Relaxed structures: Fm-3m TiN(100) on P63/mmc SrCuAs(10-10)

4 cells of TiN(100) on 1 of SrCuAs(10-10), with [001] along [1-210]; the film is strained by +0.6% and +0.2% in the plane and +0.1% along its normal. The learned potential PET-MAD placed the film on the substrate, for up to three pairs of terminations. DFT then relaxed up to 6 Å on each side of the interface, with the rest of the substrate held and the rest of the film rigid, and the same atoms of each slab alone.

The interface (12 As, 12 Cu, 24 N, 12 Sr and 24 Ti atoms), relaxed in r2SCAN+rVV10:
84
Lattice="4.242 0 0 0 8.5123 0 0 0 50.4" pbc="T T F"
Cu 2.121 6.383 7.668
As 0 6.378 8.502
Sr 2.124 0.025 9.773
Sr 2.122 4.232 9.771
As 0.001 2.127 10.896
Cu 4.239 6.385 10.941
Cu 2.122 2.131 12.164
As 2.119 6.383 12.153
Sr 0 0 13.383
Sr 0 4.256 13.383
As 2.121 2.128 14.607
Cu 2.121 6.384 14.607
Cu 0 2.128 15.832
As 0 6.384 15.832
Sr 2.121 0 17.056
Sr 2.121 4.256 17.056
As 0 2.128 18.281
Cu 0 6.384 18.281
Cu 2.121 2.128 19.505
As 2.121 6.384 19.505
Sr 0 0 20.73
Sr 0 4.256 20.73
As 2.121 2.128 21.954
Cu 2.121 6.384 21.954
Cu 0 2.128 23.179
As 0 6.384 23.179
Sr 2.12 4.268 24.401
Sr 2.12 8.504 24.401
As 4.241 2.13 25.618
Cu 4.241 6.388 25.622
Cu 2.12 2.132 26.783
As 2.12 6.39 26.873
Sr 4.24 4.3 28.052
Sr 4.24 8.48 28.056
As 2.118 2.135 29.174
Cu 4.238 2.141 30.264
N 2.115 0.002 32.126
Ti 2.115 2.149 32.103
N 2.115 4.294 32.124
N 4.236 6.404 32.059
N 4.236 2.148 32.181
Ti 4.236 4.337 32.245
Ti 4.236 8.47 32.246
Ti 2.115 6.404 32.254
N 4.236 0.012 34.215
N 2.114 2.148 34.195
N 4.236 4.284 34.214
N 2.114 6.404 34.227
Ti 2.115 0.086 34.268
Ti 4.235 2.147 34.267
Ti 2.115 4.211 34.268
Ti 4.235 6.405 34.293
Ti 2.115 2.149 36.336
Ti 4.235 4.314 36.333
Ti 2.115 6.404 36.335
Ti 4.236 8.495 36.333
N 2.115 0.025 36.38
N 4.236 2.148 36.373
N 2.114 4.272 36.38
N 4.236 6.405 36.386
N 4.237 0.021 38.449
N 2.116 2.149 38.449
N 4.237 4.277 38.449
N 2.116 6.405 38.449
Ti 2.114 0.022 38.479
Ti 4.235 2.15 38.479
Ti 2.114 4.278 38.479
Ti 4.235 6.406 38.479
N 2.116 0.019 40.576
Ti 4.236 0.019 40.556
Ti 2.115 2.147 40.556
N 4.237 2.147 40.576
N 2.116 4.275 40.576
Ti 4.236 4.276 40.556
Ti 2.115 6.404 40.556
N 4.237 6.404 40.576
Ti 2.117 0.019 42.553
Ti 4.238 2.147 42.553
Ti 2.117 4.275 42.553
Ti 4.238 6.403 42.553
N 4.239 0.021 42.731
N 2.118 2.149 42.731
N 4.239 4.277 42.731
N 2.118 6.406 42.731

The slab of P63/mmc SrCuAs(10-10) alone (12 As, 12 Cu and 12 Sr atoms), relaxed in r2SCAN+rVV10:
36
Lattice="4.242 0 0 0 8.5123 0 0 0 35.84" pbc="T T F"
Cu 2.121 6.383 6.704
As 0 6.378 7.539
Sr 2.124 0.025 8.809
Sr 2.122 4.232 8.807
As 0.001 2.127 9.933
Cu 4.239 6.385 9.978
Cu 2.122 2.131 11.2
As 2.119 6.383 11.189
Sr 0 0 12.419
Sr 0 4.256 12.419
As 2.121 2.128 13.643
Cu 2.121 6.384 13.643
Cu 0 2.128 14.868
As 0 6.384 14.868
Sr 2.121 0 16.092
Sr 2.121 4.256 16.092
As 0 2.128 17.317
Cu 0 6.384 17.317
Cu 2.121 2.128 18.542
As 2.121 6.384 18.542
Sr 0 0 19.766
Sr 0 4.256 19.766
As 2.121 2.128 20.991
Cu 2.121 6.384 20.991
Cu 0 2.128 22.215
As 0 6.384 22.215
Sr 2.121 4.262 23.437
Sr 2.12 8.507 23.436
As 4.241 2.129 24.658
Cu 4.241 6.386 24.653
Cu 2.12 2.13 25.879
As 2.12 6.387 25.905
Sr 4.24 4.274 27.058
Sr 4.24 8.499 27.059
As 2.119 2.131 28.316
Cu 4.24 2.132 29.143

The strained slab of Fm-3m TiN(100) alone (24 N and 24 Ti atoms), relaxed in r2SCAN+rVV10:
48
Lattice="4.242 0 0 0 8.5123 0 0 0 24" pbc="T T F"
N 2.116 0.027 6.684
N 4.237 2.155 6.684
N 2.116 4.283 6.684
N 4.237 6.412 6.684
Ti 4.237 0.027 6.845
Ti 2.116 2.155 6.845
Ti 4.237 4.284 6.845
Ti 2.116 6.412 6.845
N 4.237 0.028 8.817
N 2.116 2.155 8.817
N 4.237 4.284 8.817
N 2.116 6.412 8.817
Ti 2.116 0.028 8.873
Ti 4.237 2.156 8.873
Ti 2.116 4.283 8.873
Ti 4.237 6.411 8.873
Ti 4.237 0.027 10.926
Ti 2.116 2.155 10.926
Ti 4.237 4.284 10.926
Ti 2.116 6.412 10.926
N 2.116 0.028 10.975
N 4.237 2.156 10.975
N 2.116 4.284 10.975
N 4.237 6.412 10.975
N 4.238 0.027 13.043
N 2.117 2.155 13.043
N 4.238 4.283 13.043
N 2.117 6.411 13.043
Ti 2.115 0.028 13.072
Ti 4.236 2.156 13.072
Ti 2.115 4.284 13.072
Ti 4.236 6.412 13.072
Ti 4.236 0.026 15.15
Ti 2.115 2.154 15.15
Ti 4.236 4.282 15.15
Ti 2.115 6.41 15.15
N 2.117 0.026 15.17
N 4.238 2.154 15.17
N 2.117 4.282 15.17
N 4.238 6.41 15.17
Ti 2.118 0.025 17.147
Ti 4.239 2.153 17.147
Ti 2.118 4.281 17.147
Ti 4.239 6.409 17.147
N 4.239 0.028 17.325
N 2.118 2.156 17.325
N 4.239 4.284 17.325
N 2.118 6.412 17.325
